Relaxed structures from a DFT study of interstitial H near the interface of amorphous Al2O3 on amorphous InGa3Zn2O8

They can include metastable forms and reference structures, such as a clean host or a free molecule. Learned potentials proposed many of the starting structures, and made any amorphous part.

A periodic cell (Al104Ga60HIn20O316Zn40, charge -1), relaxed in HSE06:
541
Lattice="11 11 0 -11 11 0 0 0 25.3497" pbc="T T T"
Ga -2.615 3.964 0.21
O 7.897 9.378 0.206
Ga -2.654 14.931 0.198
O 0.291 9.994 0.311
O 0.279 20.89 0.276
In 2.541 3.941 0.426
O -3.073 9.296 0.375
In 2.541 14.882 0.408
H -1.095 11.958 0.532
Zn 3.536 11.68 0.601
O -5.384 7.176 0.705
O 5.644 7.231 0.704
Zn 7.582 11.327 0.719
Zn -7.432 11.707 0.668
Ga -5.455 16.298 0.94
Ga -1.404 20.066 0.921
Ga 3.39 7.388 0.999
Ga -1.377 9.104 0.988
Ga 5.544 16.222 0.954
Ga 3.461 18.326 0.975
O -2.027 5.51 1.124
O 3.69 5.522 1.119
Zn -2.761 11.904 1.051
O 3.683 16.456 1.124
In 0.006 6.21 1.205
O 1.507 7.71 1.15
O -5.21 14.232 1.198
O 5.783 14.17 1.184
O -2.047 16.446 1.158
O 1.522 18.7 1.168
In -0.014 17.151 1.258
O -2.004 2.866 1.564
Zn -0.06 2.886 1.644
O 2.982 13.29 1.643
O 0.346 0.992 1.733
O -7.707 10.131 1.73
O -8.045 13.322 1.667
Zn -0.096 13.679 1.665
O -2.089 13.835 1.659
O 3.218 10.177 1.762
Zn -9.55 9.676 1.878
Zn 1.331 10.169 1.983
O 8.991 10.537 2.146
O -4.417 11.503 2.117
O 6.267 11.322 2.156
O 0.775 4.483 2.314
O -1.832 10.522 2.336
O -1.127 18.777 2.31
O -1.091 7.779 2.358
O 0.653 15.397 2.353
O 0.689 12.107 2.564
Ga 5.94 13.054 2.611
Ga -4.938 13.151 2.621
O -7.06 7.817 2.748
O -5.054 5.481 2.796
Zn -2.649 6.43 2.764
O 3.946 7.859 2.756
O -5.012 16.543 2.785
Zn -2.72 17.377 2.763
O -3.746 7.976 3.141
O 7.273 7.999 3.106
Ga 10.302 11.381 3.13
Zn -2.388 3.654 3.239
Ga -5.382 7.255 3.326
Ga 5.627 7.319 3.334
Ga 2.418 12.838 3.334
Ga -7.151 9.869 3.442
In -3.677 10.005 3.364
Ga -8.183 13.02 3.449
Zn -2.265 14.643 3.383
Ga 3.847 9.872 3.45
In 7.287 10.011 3.454
Ga -0.724 11.336 3.593
O 0.377 20.821 3.582
O 0.415 9.782 3.767
O -6.363 13.543 3.842
O 4.585 13.498 3.829
Zn 4.679 15.484 3.83
O 0.929 17.707 3.848
O 0.956 6.701 3.917
O 7.27 13.384 3.876
Zn -6.211 15.596 3.916
Ga -0.305 19.065 3.948
Ga -0.267 8.051 3.996
O -3.784 13.517 4.035
Ga 1.255 4.807 4.066
O -8.145 11.352 4.119
Ga 1.229 15.784 4.069
O 2.927 11.336 4.229
O -1.005 1.804 4.295
O -2.332 5.208 4.284
Zn 2.804 7.122 4.268
O -5.55 9.799 4.323
O -2.323 16.256 4.345
Zn 2.78 18.136 4.269
O 5.428 9.716 4.373
O -1.108 12.984 4.464
O 1.745 2.951 4.567
O 1.758 13.972 4.596
O 3.101 5.203 4.659
O 3.081 16.23 4.658
O -2.303 10.736 4.949
O -8.023 8.914 4.998
O 8.585 10.659 4.971
O 2.995 8.855 5.052
Zn -9.398 10.321 5.108
O -5.839 7.234 5.153
O 5.195 7.186 5.168
Zn 1.699 10.278 5.223
Ga 8.265 12.508 5.191
Ga -2.778 12.567 5.318
Ga 5.381 13.41 5.515
Ga -5.534 13.456 5.548
O 5.861 15.216 5.598
O -0.964 19.03 5.633
O -1.002 8.001 5.659
O -5.146 15.272 5.651
O 0.5 4.688 5.81
O 0.508 15.729 5.837
Zn -0.334 2.907 5.854
Ga -6.349 8.862 5.933
Ga 4.648 8.813 5.967
Zn -0.422 14.03 6.024
O -4.411 12.126 6.142
O 6.596 12.161 6.101
In -3.24 4.942 6.175
In -3.249 16.02 6.231
Zn 4.781 16.819 6.351
O -2.278 2.835 6.488
In 2.414 3.868 6.506
Zn 4.758 5.86 6.451
In 2.425 14.845 6.489
Zn -0.288 6.314 6.595
O -2.371 13.919 6.628
Zn -0.275 17.355 6.602
In -1.913 9.562 6.707
In 9.095 9.567 6.708
O 0.581 10.3 6.748
O -6.983 13.443 6.719
O 0.595 21.293 6.701
O 4 13.415 6.752
O -6.462 10.433 6.968
O 4.529 10.405 6.986
O -3.93 9.162 7.199
O 7.075 9.168 7.245
O -1.859 5.684 7.448
Ga 6.291 10.819 7.356
O 0.931 2.483 7.452
O 1.258 7.06 7.524
Ga -4.704 10.806 7.452
O 0.915 13.507 7.488
O -1.84 16.744 7.489
O 1.309 18.07 7.498
O -4.725 5.988 7.625
O 3.559 5.096 7.745
O 3.613 16.076 7.717
O -4.718 16.983 7.694
O -6.791 8.045 7.771
O 4.221 8.013 7.785
Ga 0.823 8.757 7.832
Zn -9.519 11.622 7.753
Zn 1.474 11.646 7.768
Ga 0.85 19.763 7.797
O -2.215 11.255 8.104
O 8.848 11.258 8.098
Ga -6.596 12.935 8.43
Ga 4.419 12.898 8.449
O -0.925 8.886 8.513
In 8.017 13.213 8.477
O -0.899 19.852 8.476
Ga -7.152 9.77 8.63
In -3.004 13.241 8.585
Zn 2.824 6.693 8.715
In -4.844 7.798 8.74
Ga 3.851 9.751 8.656
O 6.104 12.146 8.697
O -4.913 12.2 8.723
Zn 2.871 17.692 8.686
In 6.161 7.819 8.8
O -8.963 9.502 8.94
O -7.87 11.727 8.858
O 3.122 11.704 8.87
Ga 5.408 15.818 8.91
O 2.044 9.457 8.961
Ga -5.551 15.834 9.009
O -3.911 3.979 9.062
Ga 0.347 2.742 9.22
Zn -2.26 5.123 9.223
O -3.887 15.019 9.218
Ga 0.362 13.743 9.269
Zn -2.226 16.144 9.262
O -1.373 3.215 9.542
O -5.499 9.731 9.56
O -1.352 14.231 9.583
O -6.552 14.307 9.642
O 4.464 14.282 9.646
O 0.249 0.877 9.709
O 5.451 9.683 9.65
O 0.237 11.863 9.71
Ga -1.431 10.934 9.792
Ga 9.583 10.955 9.803
O 1.57 3.956 9.872
Ga -1.541 7.92 9.948
O 1.595 14.962 9.881
Ga -1.508 18.921 9.93
O -6.154 6.285 9.951
O 4.844 6.304 9.994
O -3.257 7.32 9.967
O -3.227 18.325 9.988
O -0.984 6.236 10.375
Zn -9.067 11.042 10.354
Zn 1.916 11.013 10.357
O -0.938 17.253 10.393
Zn 6.281 11.234 10.562
Zn -4.727 11.254 10.574
O -2.793 12.028 10.585
O 8.203 12.015 10.578
O 2.068 6.896 10.654
O 2.123 17.903 10.654
Ga 3.056 3.358 10.838
Ga 3.076 14.342 10.84
O -1.244 9.482 11.016
O -1.213 20.485 10.997
In 0.68 5.401 11.208
In 0.725 16.408 11.216
O -8.002 9.804 11.346
O 2.972 9.788 11.364
O -8.56 12.746 11.513
O 2.435 12.736 11.503
In -1.856 2.6 11.685
Zn -3.182 6.303 11.739
In -1.838 13.611 11.711
Ga 4.443 6.36 11.792
Zn -3.154 17.316 11.757
Ga 4.423 17.361 11.751
Ga 2.189 8.266 11.909
Ga 2.208 19.286 11.901
O 3.574 15.653 12.05
O -0.04 3.551 12.081
O 3.576 4.654 12.055
O -5.674 12.026 12.086
O 5.325 12.016 12.078
O -0.012 14.552 12.09
O -2.824 4.448 12.151
O -2.798 15.463 12.17
O -4.937 6.909 12.411
O 6.083 6.908 12.435
Zn 3.681 11.147 12.53
Zn -7.32 11.159 12.541
O -0.701 1.06 12.819
Ga 1.074 1.533 12.799
O -0.699 12.065 12.834
Ga 1.079 12.536 12.8
Ga -1.152 9.101 12.87
Ga -1.137 20.108 12.852
O 3.494 7.459 12.992
O -2.505 7.835 12.971
O 0.621 8.324 13.004
O 3.501 18.466 12.985
O -2.491 18.848 12.978
O 0.638 19.332 12.995
O 0.652 5.649 13.31
O 0.678 16.654 13.312
Ga 6.202 12.844 13.423
Ga -4.796 12.861 13.427
Ga -4.26 8.233 13.546
O -9.02 11.059 13.521
O 1.983 11.063 13.519
Ga 6.753 8.242 13.559
O -2.955 13.109 13.632
O 8.043 13.098 13.624
O 6.004 14.649 13.715
O -4.993 14.665 13.713
Al -3.17 4.086 13.843
Al 0.143 4.062 13.844
Zn 4.131 4.132 13.786
O -4.428 10.027 13.791
O 6.586 10.034 13.802
Zn 4.136 15.136 13.782
Al -3.161 15.092 13.852
Al 0.167 15.069 13.858
O 1.372 2.798 14.04
O 1.389 13.795 14.042
Al 0.717 7.067 14.291
Al 0.736 18.075 14.284
O 9.73 10.025 14.443
O -1.279 10.02 14.46
O -1.465 4.026 14.606
Ga -1.535 11.94 14.591
Ga 9.46 11.945 14.58
O -1.451 15.033 14.609
O -3.492 5.605 14.805
Al -7.23 7.505 14.819
Al 3.76 7.501 14.833
O -3.484 16.606 14.815
O 4.224 5.709 15.028
O 4.224 16.709 15.027
O -5.213 7.613 15.102
O 5.801 7.613 15.113
O -7.585 9.306 15.098
O 3.427 9.307 15.091
Al 2.062 10.477 15.147
O -5.466 12.358 15.13
O 5.543 12.353 15.136
Al -8.949 10.477 15.154
O 2.112 6.812 15.278
O -0.648 7.284 15.346
Al -4.504 10.838 15.323
Al 6.508 10.84 15.335
O 2.124 17.825 15.283
O -0.636 18.289 15.332
O 3.326 3.437 15.518
O 3.336 14.439 15.522
Al -5.105 5.795 15.641
Al -5.103 16.797 15.642
Al -2.211 6.498 15.736
Al -2.193 17.495 15.732
Al 1.507 2.518 15.817
Al 1.53 13.526 15.815
O -0.426 1.917 15.875
O 0.852 4.299 15.881
Al 2.555 5.136 15.863
O -2.918 11.39 15.909
O 8.099 11.38 15.918
O -0.421 12.918 15.886
O 0.866 15.309 15.863
Al 2.565 16.144 15.862
Al -1.005 20 15.943
Al -1.01 8.995 15.97
O 0.735 9.649 16.016
O -8.668 11.964 16.048
O 2.348 11.966 16.041
O 0.721 20.659 16.036
O -2.704 8.217 16.091
O -2.683 19.216 16.099
Al -6.167 13.707 16.173
Al 4.842 13.704 16.172
Al -1.133 3.575 16.386
Al -1.133 14.577 16.384
O -5.218 9.802 16.529
O 5.795 9.795 16.534
O -5.138 15.135 16.501
O 5.867 15.134 16.5
Al -4.365 8.217 16.749
Al -6.882 9.355 16.743
Al 4.13 9.351 16.738
Al 6.654 8.214 16.752
O -1.946 5.192 16.939
O -1.939 16.198 16.941
O -2.829 2.881 16.968
O -6.881 7.646 17.026
O 4.096 7.639 17.005
O -2.832 13.892 16.96
O -4.25 6.381 17.186
O -4.248 17.378 17.19
Al -3.609 4.431 17.372
Al -3.61 15.442 17.369
Al -2.954 12.229 17.469
Al 8.062 12.218 17.482
O 2.652 5.307 17.607
O -8.039 10.205 17.633
O 2.97 10.2 17.622
O 2.661 16.31 17.608
Al 1.224 9.63 17.741
O -6.607 12.949 17.66
O 4.408 12.95 17.665
O 1.638 2.58 17.767
O 1.649 13.589 17.754
Al 1.214 20.632 17.767
Al -8.229 12.033 17.91
Al 2.782 12.034 17.895
O -0.737 9.13 18.042
Al 2.932 6.979 18.144
O -0.709 20.132 18.104
O -0.576 3.488 18.2
O 1.477 7.97 18.226
O -0.572 14.49 18.187
Al 2.946 17.98 18.151
O 1.493 18.968 18.227
Al 1.279 4.346 18.342
O -4.371 11.63 18.33
O 6.64 11.619 18.333
Al 1.287 15.347 18.343
O -1.537 11.833 18.449
Al 0.032 1.821 18.531
O -4.056 8.547 18.474
O 6.956 8.538 18.477
O 1.006 11.233 18.524
O 9.476 11.837 18.472
Al 0.028 12.818 18.496
O 0.217 5.746 18.59
O -9.999 11.226 18.574
O 0.223 16.746 18.591
Al -3.655 6.843 18.941
Al -3.645 17.839 18.946
Al -1.438 5.08 18.959
Al -0.152 7.448 18.957
Al -1.431 16.075 18.957
Al -0.145 18.451 18.958
O -3.387 4.797 19.09
O -1.907 6.887 19.081
O -3.385 15.798 19.091
O -1.899 17.879 19.094
Al -5.777 12.563 19.203
Al 5.24 12.553 19.208
Al -1.461 10.258 19.287
Al 9.58 10.275 19.336
Al -4.528 10.072 19.399
Al 6.485 10.056 19.408
O -6.187 9.369 19.636
O 4.815 9.358 19.608
O -7.514 11.942 19.666
O 3.485 11.931 19.654
O 3.547 6.809 19.768
O 3.55 17.806 19.779
O 1.982 4.256 20.065
O -4.95 6.443 20.088
O 6.048 6.448 20.083
O -4.965 13.936 20.109
O 6.068 13.912 20.127
O 1.974 15.258 20.068
O 0.587 1.911 20.24
O -2.93 10.117 20.217
O 8.088 10.12 20.212
O 0.583 12.905 20.206
Al 1.121 11.155 20.402
O 2.211 9.722 20.539
Al -9.889 11.165 20.469
Al -4.771 15.715 20.53
Al 6.238 15.704 20.534
Al -6.002 7.842 20.627
Al 5.003 7.846 20.614
O -8.785 9.75 20.591
Al 3.877 10.459 20.649
O -5.198 11.484 20.614
O 5.809 11.464 20.612
O -1.124 4.73 20.683
O 0.287 7.502 20.677
O -0.417 10.29 20.658
Al -7.109 10.483 20.686
O -1.105 15.701 20.677
O 0.304 18.508 20.67
Al 3.033 5.508 20.816
Al 3.038 16.5 20.824
O -0.437 21.34 20.762
Al 1.412 3.041 21.244
Al 1.396 14.03 21.232
O 4.455 4.618 21.39
O 4.463 15.594 21.373
Al 1.837 8.155 21.526
O 6.368 8.639 21.521
Al 6.678 12.812 21.476
Al -4.368 12.857 21.465
Al 0.15 16.839 21.524
Al 1.839 19.16 21.536
Al 0.138 5.842 21.552
O -4.654 8.613 21.562
O 1.901 6.263 21.925
O -7.301 8.211 21.887
O 3.7 8.221 21.869
Al -3.3 9.582 21.878
Al 7.727 9.599 21.87
O 1.901 17.255 21.929
O -3.724 4.895 22.037
O -2.695 13.38 21.95
O 8.349 13.364 21.961
O -3.725 15.909 22.025
Al -2.042 4.231 22.145
Al -2.041 15.239 22.145
O 1.137 11.384 22.182
O 2.786 13.448 22.227
O -9.876 11.416 22.261
O -8.218 13.458 22.259
O 0.511 3.993 22.384
Al -0.28 10.129 22.447
O 4.017 10.926 22.45
O 0.524 14.972 22.405
O -6.972 10.931 22.492
O -1.802 9.028 22.646
Al 4.229 14.386 22.647
Al -0.26 21.194 22.58
Al -6.785 14.416 22.67
O -1.119 17.067 22.734
O -1.792 20.078 22.7
O -1.12 6.045 22.792
O -3.823 11.101 22.847
O 7.209 11.128 22.811
O 5.716 13.448 22.83
O -5.3 13.487 22.832
O 0.923 8.853 23.026
Al -8.407 11.825 23.046
Al 2.582 11.814 22.986
O 0.918 19.837 23.034
O -5.915 6.396 23.396
O 5.094 6.442 23.401
Al -2.533 12.345 23.405
Al -4.342 16.805 23.435
Al -4.338 5.795 23.45
Al -6.669 7.931 23.488
Al 4.305 7.958 23.481
Al 5.48 10.837 23.487
O -0.986 11.463 23.547
Al 8.544 12.386 23.455
Al -1.651 18.496 23.531
Al -1.659 7.496 23.567
Al -5.523 10.821 23.575
O -1.672 3.757 23.927
O 10.04 11.485 23.854
O -1.657 14.842 23.936
O -3.336 7.138 24.034
O -3.326 18.147 24.004
Al 0.097 3.952 24.057
O 5.508 9.176 24.096
Al 0.1 14.972 24.077
O -5.491 9.15 24.161
O -6.89 14.536 24.421
O 4.117 14.494 24.4
O -8.015 8.035 24.632
O 2.993 8.121 24.642
O 2.069 11.569 24.617
O -8.856 11.54 24.686
O -4.29 4.6 24.83
Al 1.152 8.472 24.816
O -3.401 13.045 24.804
Al -5.24 13.616 24.772
Al 5.765 13.586 24.763
O -4.31 15.651 24.829
Al 1.141 19.383 24.777
Al 0.266 11.748 24.893
O -5.886 11.926 24.88
O 5.13 11.873 24.863
O 7.574 12.891 24.851
O 0.977 5.136 24.991
O -0.622 7.77 24.982
Al 6.677 8.222 25.041
O 0.993 16.136 25.025
O -0.641 18.693 24.978
O 0.554 2.58 25.057
Al -4.291 8.222 25.125
O 0.534 13.57 25.086
Al 0.442 0.75 25.216
